Relaxed structures from a DFT study of Hf(NMe2)4 adsorbed on bare Si0.5Ge0.5(100), with buckled dimers (p(2×2))

They can include metastable forms and reference structures, such as a clean host or a free molecule. Learned potentials proposed many of the starting structures, and made any amorphous part.

A slab (C8Ge28H40HfN4Si28), relaxed in r2SCAN+rVV10 with the first 32 atoms held:
109
Lattice="11.0667 0 0 0 11.0667 0 0 0 34" pbc="T T F"
H 3.598 0.842 5.015
H 9.121 0.841 5.006
H 4.704 1.916 5.021
H 10.257 1.954 5.036
H 0.807 3.582 5.037
H 6.372 3.599 5.017
H 1.93 4.685 5.029
H 7.483 4.721 5.046
H 9.133 6.326 5.044
H 3.584 6.371 5
H 4.724 7.489 5.036
H 10.237 7.505 5.044
H 0.831 9.102 5.049
H 6.342 9.119 5.042
H 1.928 10.234 5.017
H 7.467 10.225 5.018
Ge 2.767 0 5.959
Ge 8.3 0 5.959
Si 0 2.767 5.959
Ge 5.533 2.767 5.959
Ge 2.767 5.533 5.959
Si 8.3 5.533 5.959
Si 0 8.3 5.959
Si 5.533 8.3 5.959
Si 1.383 1.383 7.343
Ge 6.917 1.383 7.343
Si 4.15 4.15 7.343
Ge 9.683 4.15 7.343
Si 1.383 6.917 7.343
Si 6.917 6.917 7.343
Ge 4.15 9.683 7.343
Ge 9.683 9.683 7.343
Si 2.714 2.831 8.674
Si 0.052 5.515 8.702
Ge 5.535 5.52 8.727
Ge 2.756 8.26 8.743
Si 8.267 8.304 8.687
Si 5.548 11.062 8.715
Ge 11.055 0.048 8.753
Ge 8.333 2.735 8.791
Ge 4.121 1.424 9.972
Ge 9.682 6.91 9.992
Si 1.394 9.705 10.028
Si 6.941 4.158 10.08
Si 9.721 1.399 10.235
Si 1.358 4.142 10.155
Ge 4.154 6.879 10.234
Ge 6.916 9.672 10.154
Si 2.782 11.058 11.286
Ge 5.562 2.762 11.43
Si 8.35 5.498 11.363
Ge 0.05 8.29 11.392
Ge 8.326 0.002 11.641
Si 0.031 2.767 11.588
Si 5.544 8.297 11.589
Ge 2.677 5.523 11.688
Si 1.502 1.287 12.747
Si 4.05 9.732 12.734
Si 6.956 6.812 12.825
Ge 9.655 4.222 12.928
Si 9.781 9.636 12.927
Ge 6.895 1.469 13.031
Si 1.281 7.024 13.007
Ge 4.08 3.99 13.059
Si 6.24 4.741 13.678
Ge 9.075 7.502 13.747
Si 0.669 10.502 13.926
Si 4.916 0.453 13.961
Ge 2.404 8.801 14.238
Ge 3.129 2.1 14.35
Ge 7.941 3.235 14.489
Ge 10.764 5.872 14.497
H 5.215 8.867 15.308
H 0.351 1.994 15.424
H 6.773 9.724 15.428
H 9.864 1.138 15.549
N 5.054 10.939 15.722
N 0.518 10.966 15.711
C 5.759 9.644 15.845
C 10.89 1.186 15.933
H 9.823 9.876 16.186
H 6.816 0.929 16.279
H 0.257 8.938 16.297
Hf 2.795 10.887 16.331
H 5.32 1.857 16.43
C 10.879 9.918 16.483
C 5.76 0.867 16.564
H 2.188 7.775 16.834
H 5.829 9.357 16.897
H 10.856 1.412 17
H 3.349 2.901 17.021
H 5.693 0.583 17.617
H 3.712 7.408 17.644
H 10.932 10.14 17.552
C 2.801 8.023 17.697
N 3.129 9.441 17.734
N 2.454 1.168 17.835
C 2.747 2.595 17.873
H 1.823 3.192 17.853
H 2.262 7.731 18.611
H 3.283 2.85 18.799
C 3.892 9.699 18.946
C 1.704 0.83 19.035
H 4.822 9.11 18.955
H 4.15 10.753 19.036
H 0.763 1.398 19.085
H 1.467 10.834 19.068
H 3.328 9.407 19.843
H 2.27 1.082 19.944

A slab (C8Ge28H40HfN4Si28), relaxed in r2SCAN+rVV10 with the first 32 atoms held:
109
Lattice="11.0667 0 0 0 11.0667 0 0 0 34" pbc="T T F"
H 3.598 0.842 5.015
H 9.121 0.841 5.006
H 4.704 1.916 5.021
H 10.257 1.954 5.036
H 0.807 3.582 5.037
H 6.372 3.599 5.017
H 1.93 4.685 5.029
H 7.483 4.721 5.046
H 9.133 6.326 5.044
H 3.584 6.371 5
H 4.724 7.489 5.036
H 10.237 7.505 5.044
H 0.831 9.102 5.049
H 6.342 9.119 5.042
H 1.928 10.234 5.017
H 7.467 10.225 5.018
Ge 2.767 0 5.959
Ge 8.3 0 5.959
Si 0 2.767 5.959
Ge 5.533 2.767 5.959
Ge 2.767 5.533 5.959
Si 8.3 5.533 5.959
Si 0 8.3 5.959
Si 5.533 8.3 5.959
Si 1.383 1.383 7.343
Ge 6.917 1.383 7.343
Si 4.15 4.15 7.343
Ge 9.683 4.15 7.343
Si 1.383 6.917 7.343
Si 6.917 6.917 7.343
Ge 4.15 9.683 7.343
Ge 9.683 9.683 7.343
Si 2.721 2.824 8.676
Si 0.051 5.524 8.703
Ge 5.534 5.519 8.722
Ge 2.761 8.259 8.746
Si 8.247 8.327 8.684
Si 5.54 11.063 8.714
Ge 0.008 0.029 8.76
Ge 8.345 2.713 8.787
Ge 4.111 1.401 9.992
Si 6.938 4.13 10.044
Ge 9.659 6.928 9.964
Si 1.372 4.149 10.142
Si 1.403 9.682 10.062
Si 9.736 1.373 10.235
Ge 4.164 6.896 10.234
Ge 6.888 9.689 10.17
Si 8.276 5.546 11.287
Ge 5.514 2.789 11.414
Ge 0.007 8.306 11.408
Si 2.766 11.056 11.354
Si 0.052 2.759 11.555
Si 5.532 8.311 11.622
Ge 2.731 5.49 11.668
Ge 8.347 11.048 11.663
Si 1.496 1.341 12.837
Ge 9.62 4.238 12.751
Si 7.01 6.844 12.763
Si 4.049 9.729 12.845
Ge 6.961 1.518 13.03
Ge 4.15 4.008 13.043
Ge 1.37 7.055 13.019
Si 9.661 9.511 13.001
Si 0.669 10.364 13.619
Si 4.835 0.698 13.662
Si 6.14 5.028 13.976
Si 10.448 6.101 13.989
Ge 7.931 3.375 14.345
Ge 8.652 7.743 14.312
Ge 3.127 2.207 14.5
Ge 2.384 8.864 14.461
H 10.742 3.482 15.401
H 5.862 7.646 15.392
H 1.221 4.351 15.541
H 4.311 6.788 15.535
N 6.035 5.563 15.753
N 10.555 5.563 15.763
C 0.199 4.276 15.933
C 5.334 6.855 15.925
H 4.269 4.505 16.292
H 1.245 6.636 16.306
H 5.758 3.558 16.4
Hf 8.295 5.558 16.372
H 10.814 7.57 16.415
C 5.329 4.546 16.569
C 0.186 6.585 16.581
H 7.708 2.455 16.959
H 0.247 4.014 16.992
H 5.289 7.117 16.985
H 8.863 8.653 16.953
H 5.407 4.796 17.631
H 0.108 6.332 17.642
H 9.226 2.123 17.795
C 8.309 2.732 17.822
N 8.623 4.153 17.82
N 7.96 6.954 17.825
C 8.275 8.375 17.824
H 7.358 8.984 17.81
H 7.764 2.462 18.738
H 8.834 8.644 18.733
C 9.38 4.447 19.028
C 7.208 6.658 19.035
H 10.314 3.866 19.056
H 9.631 5.505 19.092
H 6.958 5.599 19.098
H 6.274 7.237 19.068
H 8.813 4.174 19.93
H 7.778 6.929 19.936

A slab (Ge28H16Si28), relaxed in r2SCAN+rVV10 with the first 32 atoms held:
72
Lattice="11.0667 0 0 0 11.0667 0 0 0 27" pbc="T T F"
H 3.598 0.842 5.015
H 9.121 0.841 5.006
H 4.704 1.916 5.021
H 10.257 1.954 5.036
H 0.807 3.582 5.037
H 6.372 3.599 5.017
H 1.93 4.685 5.029
H 7.483 4.721 5.046
H 9.133 6.326 5.044
H 3.584 6.371 5
H 4.724 7.489 5.036
H 10.237 7.505 5.044
H 0.831 9.102 5.049
H 6.342 9.119 5.042
H 1.928 10.234 5.017
H 7.467 10.225 5.018
Ge 2.767 0 5.959
Ge 8.3 0 5.959
Si 0 2.767 5.959
Ge 5.533 2.767 5.959
Ge 2.767 5.533 5.959
Si 8.3 5.533 5.959
Si 0 8.3 5.959
Si 5.533 8.3 5.959
Si 1.383 1.383 7.343
Ge 6.917 1.383 7.343
Si 4.15 4.15 7.343
Ge 9.683 4.15 7.343
Si 1.383 6.917 7.343
Si 6.917 6.917 7.343
Ge 4.15 9.683 7.343
Ge 9.683 9.683 7.343
Si 2.708 2.829 8.677
Si 0.051 5.512 8.7
Ge 5.535 5.523 8.727
Ge 2.764 8.264 8.743
Si 8.252 8.31 8.681
Si 5.536 11.065 8.72
Ge 0.003 0.043 8.758
Ge 8.344 2.728 8.788
Ge 4.098 1.415 9.99
Ge 9.658 6.905 9.968
Si 1.415 9.706 10.046
Si 6.95 4.152 10.06
Si 9.739 1.396 10.235
Si 1.357 4.141 10.158
Ge 4.156 6.89 10.238
Ge 6.896 9.67 10.158
Ge 5.543 2.783 11.411
Si 8.345 5.491 11.356
Ge 0.051 8.266 11.36
Si 2.78 11.054 11.372
Si 0.034 2.764 11.605
Si 5.535 8.307 11.621
Ge 8.327 11.065 11.615
Ge 2.68 5.53 11.671
Si 6.957 6.807 12.824
Si 1.52 1.355 12.865
Ge 9.643 4.216 12.925
Si 9.749 9.617 12.919
Si 4.036 9.686 12.863
Ge 6.95 1.488 13.025
Ge 4.064 4.005 13.045
Si 1.285 7.023 12.982
Si 0.782 10.339 13.595
Si 4.835 0.651 13.655
Si 6.225 4.741 13.657
Ge 9.096 7.461 13.736
Ge 2.372 8.72 14.408
Ge 3.148 2.198 14.533
Ge 7.937 3.242 14.524
Ge 10.791 5.85 14.485

The free adsorbate (C8H24HfN4), relaxed in r2SCAN+rVV10:
37
C8H24HfN4
Hf -0.004 -0.019 -0.008
C -2.833 -0.064 -0.903
N -1.475 -0.011 -1.408
C -1.432 0.1 -2.847
H -3.411 0.83 -1.182
H -3.379 -0.94 -1.284
H -2.84 -0.126 0.192
H -1.918 -0.759 -3.335
H -0.398 0.145 -3.194
H -1.948 1.005 -3.202
C -0.738 -3.013 0.755
N 0.122 -1.857 0.852
C 1.283 -2.106 1.683
H -1.118 -3.323 1.741
H -1.597 -2.798 0.116
H -0.211 -3.879 0.327
H 1.888 -2.942 1.302
H 1.005 -2.347 2.72
H 1.935 -1.224 1.715
C 2.424 1.708 -0.962
N 1.761 0.423 -0.921
C 2.549 -0.609 -1.563
H 1.821 2.469 -0.462
H 2.6 2.04 -1.996
H 3.404 1.677 -0.462
H 2.043 -1.578 -1.502
H 2.72 -0.388 -2.627
H 3.538 -0.721 -1.092
C -0.989 2.676 0.998
N -0.42 1.403 1.392
C -0.267 1.307 2.827
H -1.126 2.72 -0.088
H -1.973 2.845 1.462
H -0.344 3.52 1.286
H 0.149 0.336 3.106
H 0.404 2.086 3.218
H -1.229 1.418 3.348
